Relaxed point defects in TiGePt (F-43m)

Each is one defect in a periodic cell, named by the atoms that it adds and removes. Nearby atoms may have rearranged, and its site needn't be the most stable one. Unless it was free, the lattice is the bulk crystal's, which may come from another functional.

Ti in place of one Ge atom (Ge15Pt16Ti17, charge -1, atomic moments summing to 0.9 μB), relaxed in r2SCAN:
48
Lattice="-5.9472 5.9472 -5.9472 5.9472 5.9472 -5.9472 -5.9472 -5.9472 -5.9472" pbc="T T T"
Pt -4.465 4.458 -13.386
Ge -8.934 0.017 -11.88
Ti -5.969 0.016 -11.884
Ge -5.941 2.982 -11.894
Ti -2.974 2.974 -11.91
Ge -0.009 2.968 -11.895
Ti -5.925 5.965 -11.917
Ge -2.961 5.963 -11.912
Pt -4.441 1.475 -10.425
Pt 1.465 1.504 -10.389
Pt -7.413 4.443 -10.389
Pt -1.508 4.472 -10.424
Pt -1.485 10.407 -10.413
Ti -8.921 -0.007 -8.925
Ge -5.941 0.002 -8.922
Ti -2.976 -0.011 -8.925
Ge -0.011 -0.001 -8.928
Ti -5.884 2.974 -8.924
Ge -2.976 2.976 -8.925
Ti -0.065 2.973 -8.925
Ge -5.939 5.95 -8.929
Ge -0.008 5.947 -8.921
Ti -2.974 5.958 -8.925
Ti -0.002 8.92 -8.926
Pt -7.414 1.504 -7.461
Pt 1.466 4.442 -7.462
Pt -4.464 -1.488 -7.439
Pt -1.51 1.475 -7.427
Pt -4.44 4.473 -7.426
Pt -1.485 7.435 -7.439
Ti -2.974 -2.974 -5.951
Ge -5.943 2.968 -5.953
Ge -0.006 2.98 -5.953
Ge 2.96 5.932 -5.966
Ti 5.923 5.929 -5.97
Ti -5.926 -0.018 -5.936
Ge -2.961 -0.016 -5.932
Ti -2.974 2.973 -5.943
Ti 2.973 2.973 -5.95
Pt -4.465 1.487 -4.466
Pt 1.483 1.487 -4.466
Pt -1.484 4.459 -4.466
Ti -2.974 -2.974 -2.977
Ti -2.974 0.007 -2.978
Ge -2.976 2.975 -2.979
Ti 0 2.974 -2.979
Ge 2.971 2.975 -2.979
Pt -1.484 1.489 -1.492

Ti in place of one Ge atom (Ge15Pt16Ti17, charge -3, atomic moments summing to 0.8 μB), relaxed in r2SCAN:
48
Lattice="-5.9472 5.9472 -5.9472 5.9472 5.9472 -5.9472 -5.9472 -5.9472 -5.9472" pbc="T T T"
Pt -7.438 1.492 -13.385
Pt -4.46 4.461 -13.391
Ge -8.939 0.009 -11.888
Ti -5.984 0.029 -11.871
Ge -5.938 2.986 -11.901
Ti -2.975 2.974 -11.909
Ge -0.012 2.962 -11.902
Ti -5.91 5.977 -11.929
Ge -2.958 5.956 -11.905
Pt -4.447 1.483 -10.417
Pt 1.423 1.452 -10.444
Pt -7.371 4.495 -10.444
Pt -1.502 4.464 -10.417
Pt -1.489 10.403 -10.416
Ti -8.919 0.045 -8.925
Ge -5.937 -0.005 -8.914
Ti -2.976 -0.009 -8.925
Ge -0.013 -0.006 -8.934
Ti -5.947 2.971 -8.925
Ge -2.977 2.976 -8.925
Ti -0.002 2.976 -8.924
Ge -5.937 5.955 -8.934
Ti -2.974 5.956 -8.925
Ge -0.011 5.954 -8.914
Ti -0.002 8.92 -8.926
Pt -4.459 -1.493 -7.437
Pt -7.37 1.451 -7.404
Pt -1.502 1.483 -7.436
Pt -4.448 4.465 -7.435
Pt 1.422 4.496 -7.405
Ti 2.972 2.973 -5.999
Ge 2.957 5.939 -5.958
Ti 5.908 5.917 -5.982
Ti -2.974 -2.974 -5.9
Ti -5.911 -0.03 -5.923
Ge -2.956 -0.009 -5.941
Ge -5.938 2.963 -5.945
Ti -2.974 2.974 -5.947
Ge -0.011 2.985 -5.945
Pt -4.46 1.485 -4.463
Pt 1.487 1.49 -4.468
Pt -1.489 4.461 -4.462
Ti -2.974 -2.974 -2.976
Ti -2.977 -0.045 -2.978
Ge -2.977 2.974 -2.979
Ti -0.001 2.974 -2.979
Ge 2.971 2.975 -2.98
Pt -1.49 1.486 -1.497

Pt in place of one Ti atom (Ge16Pt17Ti15, charge -2), loosely relaxed in r2SCAN:
48
Lattice="-5.9472 5.9472 -5.9472 5.9472 5.9472 -5.9472 -5.9472 -5.9472 -5.9472" pbc="T T T"
Ti -5.965 2.998 -14.831
Pt -7.425 1.478 -13.359
Pt -4.468 4.472 -13.368
Pt -1.497 7.404 -13.386
Ge -8.999 0.001 -11.886
Ge -3.041 0.084 -11.925
Ge 0.002 2.885 -11.881
Ge -5.939 2.97 -11.882
Ti -2.949 3.007 -11.905
Ti -0.006 5.939 -11.886
Ge -2.974 5.957 -11.888
Pt -10.335 1.545 -10.351
Pt -4.459 1.497 -10.378
Pt -1.472 4.467 -10.42
Pt 1.485 7.446 -10.388
Pt -1.561 -1.559 -10.231
Ge -8.951 -2.923 -8.953
Ge 0.019 0.021 -8.988
Ge -5.912 5.923 -8.96
Ti -5.938 -2.958 -8.913
Ge -3.013 -3.007 -8.866
Ti -8.939 -0.002 -8.94
Ge -5.945 -0.008 -8.913
Ti -2.953 -0.022 -8.874
Ge -2.919 2.945 -8.949
Ti -5.984 2.971 -8.928
Ti 0.001 2.952 -8.942
Ge 2.977 2.988 -8.905
Ti -2.949 5.96 -8.918
Ge -0.006 5.956 -8.916
Pt -7.501 -4.329 -7.531
Pt -4.338 4.396 -7.531
Pt -4.474 -1.477 -7.407
Pt -1.475 1.48 -7.422
Pt 1.445 4.456 -7.444
Pt 5.067 5.085 -6.729
Ti 0.005 0.009 -5.954
Ge -5.846 2.911 -6.025
Ti 3.004 3.007 -5.97
Ti -2.995 -2.994 -5.943
Ge -2.982 0.012 -5.932
Ti -2.941 2.994 -5.946
Ge 0.01 2.975 -5.941
Ti -0.008 5.943 -5.947
Pt -1.49 -1.481 -4.486
Pt 1.497 1.499 -4.466
Pt -1.474 4.473 -4.472
Ti -2.966 -0.019 -2.969

Pt in place of one Ti atom (Ge16Pt17Ti15, charge -4), loosely relaxed in r2SCAN:
48
Lattice="-5.9472 5.9472 -5.9472 5.9472 5.9472 -5.9472 -5.9472 -5.9472 -5.9472" pbc="T T T"
Ti -5.94 2.969 -14.858
Ge -8.962 2.931 -14.809
Pt -7.425 1.472 -13.363
Pt -4.474 4.478 -13.378
Pt -1.489 7.402 -13.375
Ge -9.01 0.004 -11.891
Ti -5.951 0.002 -11.893
Ge -2.994 0.025 -11.866
Ti -8.937 2.955 -11.893
Ge -5.952 2.982 -11.891
Ti -2.979 2.982 -11.893
Ge -2.966 5.942 -11.892
Ti -5.94 5.953 -11.906
Ti -2.944 8.947 -11.892
Ge 0.016 8.903 -11.867
Pt -7.425 -1.467 -10.423
Pt -4.484 1.507 -10.388
Pt -1.465 4.463 -10.422
Pt -4.445 7.444 -10.426
Pt -10.334 1.553 -10.343
Pt -1.585 -1.582 -10.221
Ge -8.961 -2.915 -8.964
Ge 0.005 0.004 -9.011
Ge -2.917 2.934 -8.962
Ti -5.94 -2.965 -8.926
Ti -8.936 0.003 -8.94
Ge -5.952 0.002 -8.91
Ti -2.98 0.004 -8.911
Ti -5.961 3.005 -8.891
Ti 0.007 2.955 -8.94
Ge 2.995 2.999 -8.895
Ti -2.96 5.944 -8.921
Ge 0.005 5.949 -8.915
Pt -7.53 -4.276 -7.531
Pt -4.285 4.368 -7.531
Pt -4.475 -1.482 -7.416
Pt -1.467 1.475 -7.433
Pt 1.452 4.461 -7.433
Pt 5.089 5.092 -6.798
Ge -2.967 0.003 -5.95
Ti -2.96 2.977 -5.954
Ge -5.942 -3.065 -5.944
Ti -5.939 -0.008 -5.942
Ge 0.003 2.978 -5.944
Pt -1.487 -1.48 -4.494
Pt -4.442 1.472 -4.449
Ge 0.018 0.026 -2.99
Ti -2.943 0.001 -2.947

Pt in place of one Ti atom (Ge16Pt17Ti15, charge -1, atomic moments summing to 2.5 μB), loosely relaxed in r2SCAN:
48
Lattice="-5.9472 5.9472 -5.9472 5.9472 5.9472 -5.9472 -5.9472 -5.9472 -5.9472" pbc="T T T"
Ti -5.939 2.985 -14.84
Pt -7.415 1.483 -13.371
Pt -4.463 4.471 -13.368
Pt -1.507 7.407 -13.396
Ge -8.953 0.019 -11.875
Ti -5.946 0.002 -11.893
Ge -3.03 0.024 -11.868
Ti -8.939 2.954 -11.914
Ge -5.941 2.977 -11.884
Ti -2.958 3 -11.889
Ge -2.974 5.955 -11.885
Ge 0.016 8.855 -11.87
Pt -7.415 -1.474 -10.413
Pt -10.383 1.506 -10.39
Pt -4.463 1.51 -10.386
Pt -1.476 4.471 -10.414
Pt -4.438 7.453 -10.407
Pt -1.54 -1.541 -10.281
Ge 0.019 0.018 -8.956
Ge -2.986 -2.987 -8.879
Ge -8.934 -2.932 -8.936
Ti -5.939 -2.946 -8.91
Ti -8.938 -0.019 -8.94
Ge -5.94 0.009 -8.916
Ti -2.96 0.007 -8.894
Ti -5.974 2.989 -8.906
Ge -2.937 2.958 -8.937
Ti -0.019 2.958 -8.936
Ge 2.961 2.969 -8.923
Ti -2.943 5.952 -8.905
Ge 0.01 5.955 -8.921
Pt -7.485 -4.333 -7.49
Pt -4.329 4.413 -7.486
Pt -4.463 -1.473 -7.423
Pt -1.478 1.482 -7.424
Pt 1.453 4.449 -7.445
Pt -6.876 5.012 -6.882
Ti -0.001 0 -5.952
Ti 2.988 2.988 -5.962
Ge -5.928 -3.009 -5.929
Ti -5.946 -0.002 -5.947
Ge -2.974 0.008 -5.937
Ti -2.943 2.993 -5.944
Ge 0.008 2.973 -5.938
Pt -1.506 -1.501 -4.487
Pt -4.436 1.492 -4.44
Ti -2.958 -0.017 -2.959
Ge 0.018 0.024 -3.04

Pt in place of one Ti atom (Ge16Pt17Ti15, charge -3, atomic moments summing to 0.8 μB), relaxed in r2SCAN:
48
Lattice="-5.9472 5.9472 -5.9472 5.9472 5.9472 -5.9472 -5.9472 -5.9472 -5.9472" pbc="T T T"
Ti -5.954 2.984 -14.843
Pt -7.425 1.475 -13.36
Pt -4.471 4.475 -13.372
Pt -1.493 7.402 -13.381
Ge -9.007 0.002 -11.889
Ge -3.017 0.061 -11.905
Ge 0.002 2.884 -11.887
Ti -8.94 2.954 -11.891
Ge -5.944 2.974 -11.884
Ti -2.964 2.997 -11.898
Ti 0.001 5.94 -11.888
Ge -2.97 5.951 -11.889
Pt -4.47 1.499 -10.385
Pt -1.468 4.466 -10.422
Pt -4.447 7.443 -10.418
Pt 1.495 7.434 -10.391
Pt -10.337 1.549 -10.348
Pt -1.573 -1.572 -10.224
Ge -8.955 -2.917 -8.959
Ge 0.013 0.012 -8.999
Ge -2.917 2.938 -8.956
Ti -5.938 -2.961 -8.92
Ge -3.014 -3.013 -8.863
Ti -8.938 0.001 -8.941
Ge -5.948 -0.004 -8.912
Ti -2.966 -0.009 -8.894
Ti -5.971 2.988 -8.908
Ti 0.003 2.953 -8.942
Ge 2.985 2.991 -8.902
Ti -2.955 5.95 -8.918
Ge -5.929 5.952 -8.943
Ge -0.002 5.953 -8.915
Pt -7.517 -4.303 -7.533
Pt -4.31 4.38 -7.532
Pt -4.474 -1.48 -7.411
Pt -1.47 1.476 -7.426
Pt 1.45 4.458 -7.439
Pt 5.081 5.091 -6.757
Ti 0.007 0.007 -5.954
Ge -5.887 2.934 -5.972
Ti -2.949 2.986 -5.952
Ti 3.004 3.003 -5.957
Ge -2.976 0.008 -5.939
Ge 0.009 2.976 -5.943
Ti -0.006 5.945 -5.947
Pt -1.488 -1.481 -4.489
Pt -1.475 4.476 -4.475
Ti -2.956 -0.009 -2.96

Ge in place of one Pt atom (Ge17Pt15Ti16, charge -4), relaxed in r2SCAN:
48
Lattice="-5.9472 5.9472 -5.9472 5.9472 5.9472 -5.9472 -5.9472 -5.9472 -5.9472" pbc="T T T"
Ge -2.984 3.043 -14.869
Pt -4.498 4.482 -13.398
Ge -0.091 3.037 -11.952
Ge -2.983 5.953 -11.954
Ti -5.957 0.022 -11.873
Ge -2.943 0.027 -11.867
Ge -5.978 2.984 -11.897
Ti -2.997 2.999 -11.915
Ti 0.012 5.956 -11.879
Ti -2.964 8.916 -11.904
Ti -9.017 2.641 -11.571
Pt -4.438 1.487 -10.407
Ge 0.967 1.463 -10.432
Pt -7.385 4.501 -10.406
Pt -1.506 4.494 -10.419
Pt -4.432 7.432 -10.402
Pt -1.511 10.372 -10.396
Ti -9.021 0.329 -9.257
Ge -2.984 -2.974 -8.852
Ge -0.094 -0.059 -8.859
Ge -5.98 -0.002 -8.911
Ti -2.996 -0.019 -8.898
Ti -5.963 2.95 -8.945
Ge -2.938 2.95 -8.944
Ge 2.99 3.02 -8.874
Ge -5.928 5.95 -8.934
Ti -2.957 5.951 -8.912
Ge 0.025 5.961 -8.923
Ti 0.015 8.918 -8.937
Ti 0.025 3.052 -8.844
Pt -4.452 4.378 -7.518
Pt -1.432 7.436 -7.477
Pt -4.496 -1.5 -7.416
Pt -7.386 1.492 -7.394
Pt -1.505 1.476 -7.402
Pt 1.5 4.542 -7.353
Ti -5.96 5.843 -6.053
Ge -2.944 5.897 -5.997
Ge -2.982 -0.06 -5.941
Ti 0.014 0.018 -5.94
Ge -5.928 2.959 -5.943
Ti -2.956 2.984 -5.945
Ge 0.025 2.97 -5.932
Pt -4.431 1.492 -4.462
Pt -1.433 4.419 -4.462
Ti -2.964 -0.009 -2.98
Ti 0.013 2.96 -2.979
Pt -1.512 1.5 -1.523

Ge in place of one Pt atom (Ge17Pt15Ti16, charge -6), loosely relaxed in r2SCAN:
48
Lattice="-5.9472 5.9472 -5.9472 5.9472 5.9472 -5.9472 -5.9472 -5.9472 -5.9472" pbc="T T T"
Ti -3.451 6.398 -15.301
Ti -5.917 2.965 -14.852
Ge -2.972 3.047 -14.858
Ge -8.933 2.949 -14.815
Ge -5.926 5.894 -14.829
Pt -4.484 4.387 -13.307
Pt -1.426 7.453 -13.313
Ge -0.225 3.21 -12.101
Ge -2.974 5.944 -11.959
Ti -5.949 -0.016 -11.872
Ge -2.923 0.006 -11.851
Ge -5.944 2.942 -11.857
Ti -2.986 2.957 -11.873
Ti -5.911 5.938 -11.888
Ti 0.007 5.968 -11.877
Ti -2.972 8.891 -11.882
Ti -8.832 2.935 -11.844
Pt -4.451 1.459 -10.382
Pt -7.364 4.507 -10.381
Pt -1.518 4.491 -10.389
Pt -4.439 7.405 -10.379
Pt 1.512 7.417 -10.379
Pt -1.528 10.329 -10.375
Ge -6.035 0.006 -8.922
Ti -2.928 -0.013 -8.908
Ti 0.203 2.802 -8.879
Ti -5.953 2.945 -8.917
Ge -2.904 2.929 -8.93
Ge -8.873 2.958 -8.873
Ti -2.955 5.918 -8.885
Ge 0.028 5.889 -8.917
Ti 2.988 5.915 -8.896
Ge -5.92 5.951 -8.859
Pt -4.457 -1.432 -7.48
Pt -4.426 4.366 -7.492
Pt -1.426 7.409 -7.465
Pt 4.426 7.417 -7.455
Pt -1.504 1.453 -7.376
Pt 1.521 4.506 -7.358
Ge -2.977 -0.032 -5.924
Ge 0.035 2.948 -5.947
Ge -5.919 2.96 -5.92
Ti -2.949 2.955 -5.929
Ti -5.835 5.818 -5.857
Ge -2.93 5.885 -5.916
Ge -4.785 -4.127 -4.939
Pt -1.415 4.385 -4.475
Ti 0.008 2.96 -2.98

Ge in place of one Pt atom (Ge17Pt15Ti16, charge -3, atomic moments summing to 0.8 μB), relaxed in r2SCAN:
48
Lattice="-5.9472 5.9472 -5.9472 5.9472 5.9472 -5.9472 -5.9472 -5.9472 -5.9472" pbc="T T T"
Ge -2.984 3.044 -14.873
Pt -4.494 4.487 -13.405
Ge -0.098 3.038 -11.955
Ge -2.982 5.956 -11.957
Ti -5.941 0.016 -11.88
Ge -2.956 0.023 -11.871
Ge -5.977 2.986 -11.9
Ti -3.009 3.001 -11.92
Ti 0.01 5.958 -11.88
Ti -2.959 8.914 -11.898
Ti -8.986 2.641 -11.571
Pt -4.442 1.487 -10.407
Ge 0.966 1.467 -10.427
Pt -7.384 4.5 -10.403
Pt -1.508 4.492 -10.421
Pt -4.436 7.433 -10.405
Pt -1.513 10.374 -10.395
Ti -8.99 0.329 -9.256
Ge -2.984 -2.979 -8.851
Ge -0.102 -0.063 -8.856
Ge -5.979 -0.006 -8.908
Ti -3.007 -0.024 -8.895
Ti -5.946 2.956 -8.939
Ge -2.949 2.953 -8.94
Ge 3.019 3.021 -8.871
Ge -5.925 5.952 -8.933
Ti -2.954 5.955 -8.919
Ge 0.025 5.959 -8.925
Ti 0.012 8.914 -8.938
Ti -0.028 3.061 -8.834
Pt -4.444 4.401 -7.495
Pt -1.433 7.432 -7.477
Pt -4.494 -1.508 -7.41
Pt -7.384 1.495 -7.394
Pt -1.508 1.474 -7.404
Pt 1.503 4.522 -7.375
Ti -6.008 5.838 -6.058
Ge -2.913 5.899 -5.996
Ge -2.982 -0.063 -5.938
Ti 0.011 0.017 -5.938
Ge -5.925 2.961 -5.941
Ti -2.953 2.978 -5.942
Ge 0.025 2.969 -5.934
Pt -4.435 1.491 -4.463
Pt -1.433 4.419 -4.465
Ti -2.959 -0.002 -2.982
Ti 0.01 2.959 -2.982
Pt -1.513 1.501 -1.521

One interstitial Ti atom (Ge36Pt36Ti37, charge +4), relaxed in r2SCAN:
109
Lattice="0 -5.9472 11.8944 11.8944 0 5.9472 -5.9472 11.8944 0" pbc="T T T"
Pt 1.484 1.488 1.48
Pt -1.483 4.458 1.484
Ti -0.003 2.961 2.948
Ge 0.006 -0.005 2.953
Ti 2.988 -0.003 2.958
Ge 2.972 2.965 2.97
Ge -0.009 5.948 2.976
Ti 2.963 5.942 2.979
Ti -2.971 5.956 2.966
Ge -2.955 8.905 2.964
Ti 0.004 8.921 2.979
Ge 0.001 11.891 2.976
Pt 1.517 -1.512 4.432
Pt -1.485 1.489 4.493
Pt 4.454 1.484 4.464
Pt 1.49 4.465 4.454
Pt -1.479 7.43 4.467
Pt 4.456 7.431 4.456
Pt 1.488 10.407 4.461
Ti 0.092 -0.088 5.858
Ge 2.992 -0.006 5.945
Ti 5.955 -0.004 5.947
Ge 8.922 -0.002 5.937
Ge 0.042 3.027 5.899
Ge -2.978 5.965 5.943
Ge -5.94 8.909 5.944
Ti -2.956 8.915 5.949
Ge 0.001 8.931 5.949
Ti 2.975 8.92 5.947
Ge 5.943 8.914 5.942
Ti 2.989 2.961 5.955
Ge 5.938 2.954 5.962
Ti 8.923 2.958 5.952
Ti 5.933 5.943 5.956
Ge 8.917 5.94 5.96
Ti 0 5.972 5.959
Ge 2.97 5.95 5.954
Pt 4.462 -1.479 7.441
Ti -1.487 1.486 7.431
Pt 1.449 1.485 7.433
Pt 7.442 1.481 7.439
Pt -1.486 4.433 7.436
Pt 4.448 4.454 7.433
Pt -4.458 7.438 7.437
Pt 1.484 7.441 7.437
Pt 7.439 7.436 7.421
Pt 4.463 10.412 7.43
Ti -0.005 -2.997 8.912
Ge 2.976 -2.965 8.914
Ti 5.955 -2.964 8.927
Ti 2.994 0.008 8.914
Ge 5.951 0.009 8.92
Ti 8.936 0.003 8.897
Ge 2.984 2.975 8.927
Ti 5.94 2.971 8.912
Ge 8.918 2.977 8.903
Ti -2.962 5.973 8.917
Ge 0.002 5.972 8.926
Ti 2.983 5.962 8.924
Ge 5.93 5.963 8.902
Ge 2.981 8.925 8.917
Ti 5.952 8.912 8.906
Ge 0.044 -0.047 8.968
Ge -3.023 3.025 8.963
Ti 0.083 3.062 9.006
Pt 1.491 -1.491 10.412
Pt 7.428 -1.489 10.405
Pt -1.49 1.486 10.369
Pt 4.457 1.483 10.41
Pt -4.465 4.468 10.409
Pt 1.511 4.491 10.435
Pt 7.407 4.489 10.379
Pt -1.488 7.444 10.405
Pt 4.462 7.447 10.412
Ge 8.873 -0.045 11.848
Ti 8.836 3.064 11.811
Ge -0.008 -2.978 11.886
Ti 2.97 -2.971 11.892
Ge 5.943 -2.973 11.903
Ti 8.927 -2.995 11.905
Ti -0.008 0.005 11.914
Ge 2.964 0.006 11.898
Ti 5.923 0.004 11.906
Ti -2.962 2.965 11.908
Ge 0.002 2.974 11.909
Ti 2.977 2.973 11.909
Ge 5.928 2.977 11.888
Ge -2.966 5.95 11.893
Ti 0.003 5.962 11.907
Ge 2.987 5.959 11.913
Ti 5.939 5.954 11.896
Pt 7.435 -4.453 13.387
Pt 4.453 -1.483 13.379
Pt 10.409 -1.45 13.381
Pt 1.479 1.481 13.381
Pt 7.465 1.488 13.38
Pt -1.484 4.457 13.373
Pt 4.465 4.454 13.386
Ti 5.933 -2.987 14.87
Ge 8.919 -2.99 14.872
Ge 5.926 -0.008 14.871
Ge 2.963 2.97 14.868
Ti 5.923 2.96 14.864
Ti 2.973 5.94 14.871
Ge 5.944 5.943 14.858
Ti 8.831 -0.089 14.955
Pt 10.414 -4.461 16.347
Pt 7.407 -1.515 16.381
Ti 5.952 5.94 17.831

One interstitial Pt atom (Ge36Pt37Ti36, charge +4), relaxed in r2SCAN:
109
Lattice="0 -5.9472 11.8944 11.8944 0 5.9472 -5.9472 11.8944 0" pbc="T T T"
Pt 1.48 1.487 1.502
Pt -1.489 4.463 1.485
Ge 0.002 -0.006 2.973
Ti 2.989 -0.007 2.964
Ti 0.007 2.981 2.962
Ge 2.984 2.972 2.967
Ti -2.974 5.956 2.962
Ge -0.001 5.957 2.964
Ge -2.956 8.905 2.96
Ti 0.004 8.918 2.976
Ge 0.003 11.89 2.976
Pt 1.512 -1.512 4.435
Pt 1.516 4.49 4.428
Pt -1.491 1.489 4.51
Pt 4.452 1.479 4.467
Pt -1.483 7.424 4.466
Pt 4.469 7.44 4.453
Pt 1.488 10.407 4.462
Ti 0.078 -0.081 5.866
Ge 2.972 -0.004 5.943
Ge 8.917 0 5.943
Ti 2.985 2.977 5.938
Ge 0.079 3.058 5.863
Ge 8.918 5.942 5.944
Ge -2.98 5.952 5.941
Ti 0.013 5.96 5.938
Ge 2.981 5.957 5.945
Ge -5.94 8.921 5.945
Ti -2.96 8.91 5.944
Ge -0.001 8.926 5.944
Ti 2.976 8.919 5.95
Ti 5.951 -0.004 5.95
Ti 11.879 0.015 5.963
Ge 5.933 2.956 5.963
Ti 8.918 2.962 5.959
Ti 5.933 5.944 5.957
Ge 5.936 8.924 5.954
Pt 4.448 -1.481 7.431
Pt -1.482 1.489 7.436
Pt 1.431 1.489 7.433
Pt 7.44 1.484 7.447
Pt -1.486 4.415 7.432
Pt 4.443 4.454 7.436
Pt -4.46 7.437 7.434
Pt 1.479 7.427 7.43
Pt 7.44 7.433 7.418
Pt 4.455 10.416 7.443
Ti 0.011 -2.986 8.931
Ge 2.98 -2.98 8.921
Ti 2.986 -0.007 8.929
Ge 5.937 0 8.911
Ti 8.912 -0.012 8.912
Ge 2.973 2.977 8.926
Ti 5.937 2.974 8.912
Ge 8.916 2.98 8.916
Ge 0.005 5.949 8.924
Ti -2.98 5.96 8.928
Ti 2.984 5.962 8.925
Ge 5.93 5.963 8.904
Ti -0.013 8.907 8.906
Ge 2.97 8.913 8.911
Ti 5.95 8.911 8.907
Ge 0.082 -0.08 9.004
Ge -3.057 3.061 8.997
Ti 0.082 3.059 9.001
Pt 1.517 -1.515 10.439
Pt 7.403 -1.515 10.381
Pt -1.49 1.49 10.351
Pt 4.459 1.489 10.408
Pt -4.489 4.494 10.436
Pt 1.514 4.487 10.434
Pt 7.408 4.487 10.383
Pt -1.487 7.421 10.402
Pt 4.462 7.452 10.416
Ge 8.841 -0.084 11.815
Ti 8.84 3.053 11.815
Ge -0.001 -2.98 11.902
Ti 2.992 -2.991 11.912
Ge 5.941 -2.986 11.896
Ti 8.916 -2.983 11.894
Ti 0.007 -0.007 11.906
Ge 2.98 0.001 11.902
Ti 5.937 -0.008 11.886
Ti -2.98 2.982 11.904
Ge 0.002 2.978 11.894
Ti 2.987 2.975 11.908
Ge 5.941 2.979 11.889
Ge -2.973 5.953 11.906
Ti 0.009 5.957 11.91
Ge 2.989 5.96 11.913
Ti 5.939 5.958 11.896
Pt 7.442 -4.45 13.39
Pt 4.475 -1.48 13.381
Pt 10.412 -1.437 13.386
Pt 1.482 1.492 13.369
Pt 7.482 1.488 13.377
Pt -1.479 4.454 13.372
Pt 4.472 4.456 13.387
Ti 5.939 -2.989 14.874
Ge 8.916 -2.975 14.875
Ti 8.838 -0.08 14.945
Ti 2.99 0.017 14.853
Ge 5.945 -0.003 14.873
Ge 2.968 2.977 14.867
Ti 5.938 2.98 14.877
Ti 2.978 5.945 14.873
Ge 5.937 5.958 14.869
Pt 10.405 -4.447 16.352
Pt 7.408 -1.511 16.381

One interstitial Ti atom (Ge36Pt36Ti37, charge +3, atomic moments summing to 0.9 μB), relaxed in r2SCAN:
109
Lattice="0 -5.9472 11.8944 11.8944 0 5.9472 -5.9472 11.8944 0" pbc="T T T"
Pt 1.485 1.486 1.482
Pt -1.484 4.457 1.485
Ge 0.002 -0.005 2.953
Ti 2.988 -0.005 2.957
Ti 0 2.964 2.953
Ge 2.974 2.966 2.969
Ge -0.006 5.947 2.972
Ti 2.971 5.944 2.973
Ti -2.973 5.953 2.964
Ge -2.957 8.905 2.961
Ti 0.006 8.919 2.975
Ge 0.002 11.89 2.973
Pt 1.516 -1.513 4.43
Pt 1.495 4.469 4.45
Pt -1.49 1.485 4.486
Pt 4.455 1.482 4.461
Pt -1.48 7.429 4.462
Pt 4.457 7.432 4.455
Pt 1.487 10.406 4.46
Ti 0.08 -0.087 5.853
Ge 2.991 -0.009 5.94
Ti 5.953 -0.006 5.946
Ge 8.921 -0.003 5.941
Ge 0.042 3.024 5.878
Ge -2.983 5.966 5.937
Ti -2.96 8.913 5.945
Ge 0 8.927 5.945
Ti 2.974 8.918 5.947
Ge 5.942 8.916 5.943
Ti 2.987 2.961 5.953
Ge 5.935 2.953 5.962
Ti 8.921 2.957 5.954
Ge 2.97 5.949 5.951
Ti 5.932 5.942 5.955
Ge 8.914 5.937 5.962
Ti -0.002 5.966 5.955
Pt 4.459 -1.484 7.435
Pt 1.453 1.472 7.418
Pt 7.437 1.48 7.44
Pt -1.501 4.435 7.418
Pt 4.445 4.453 7.433
Pt -4.46 7.437 7.436
Pt 1.481 7.433 7.432
Pt 7.437 7.435 7.421
Pt 4.46 10.409 7.431
Ti -1.453 1.519 7.472
Ti -0.004 -2.992 8.915
Ge 2.975 -2.97 8.915
Ti 2.994 0.007 8.912
Ge 5.946 -0.001 8.917
Ti 8.922 -0.01 8.91
Ge 2.97 2.97 8.921
Ti 5.937 2.97 8.912
Ge 8.916 2.973 8.904
Ti -2.964 5.969 8.913
Ge -0.002 5.952 8.919
Ti 2.98 5.959 8.926
Ge 5.927 5.963 8.902
Ti 0 8.917 8.919
Ge 2.972 8.919 8.913
Ti 5.949 8.912 8.906
Ge 0.049 -0.066 8.97
Ge -3.041 3.027 8.966
Ti 0.075 3.054 9
Pt 1.498 -1.494 10.417
Pt 7.42 -1.498 10.398
Pt -1.501 1.472 10.377
Pt 4.458 1.484 10.406
Pt -4.467 4.472 10.415
Pt 1.523 4.5 10.446
Pt 7.403 4.488 10.377
Pt -1.49 7.434 10.402
Pt 4.461 7.449 10.41
Ge 8.873 -0.045 11.844
Ti 8.835 3.051 11.806
Ge -0.005 -2.978 11.889
Ti 2.976 -2.977 11.894
Ge 5.941 -2.979 11.897
Ti 8.919 -2.982 11.896
Ti -0.007 0.004 11.913
Ge 2.971 0.004 11.896
Ti 5.936 -0.006 11.894
Ti -2.961 2.964 11.909
Ge 0 2.969 11.897
Ti 2.98 2.975 11.905
Ge 5.929 2.974 11.89
Ge -2.967 5.948 11.894
Ti 0.007 5.959 11.904
Ge 2.991 5.965 11.916
Ti 5.937 5.955 11.894
Ge 5.95 8.911 11.892
Pt 7.435 -4.45 13.389
Pt 4.459 -1.485 13.379
Pt 10.407 -1.452 13.378
Pt 1.481 1.482 13.378
Pt 7.463 1.485 13.376
Pt -1.482 4.455 13.372
Pt 4.467 4.456 13.388
Ti 5.936 -2.985 14.871
Ge 8.921 -2.985 14.87
Ti 8.832 -0.087 14.948
Ge 5.93 -0.006 14.868
Ge 2.965 2.971 14.867
Ti 5.927 2.962 14.865
Ti 2.975 5.943 14.872
Ge 5.945 5.945 14.862
Pt 10.412 -4.46 16.35
Pt 7.405 -1.516 16.384
Ti 5.949 5.942 17.837
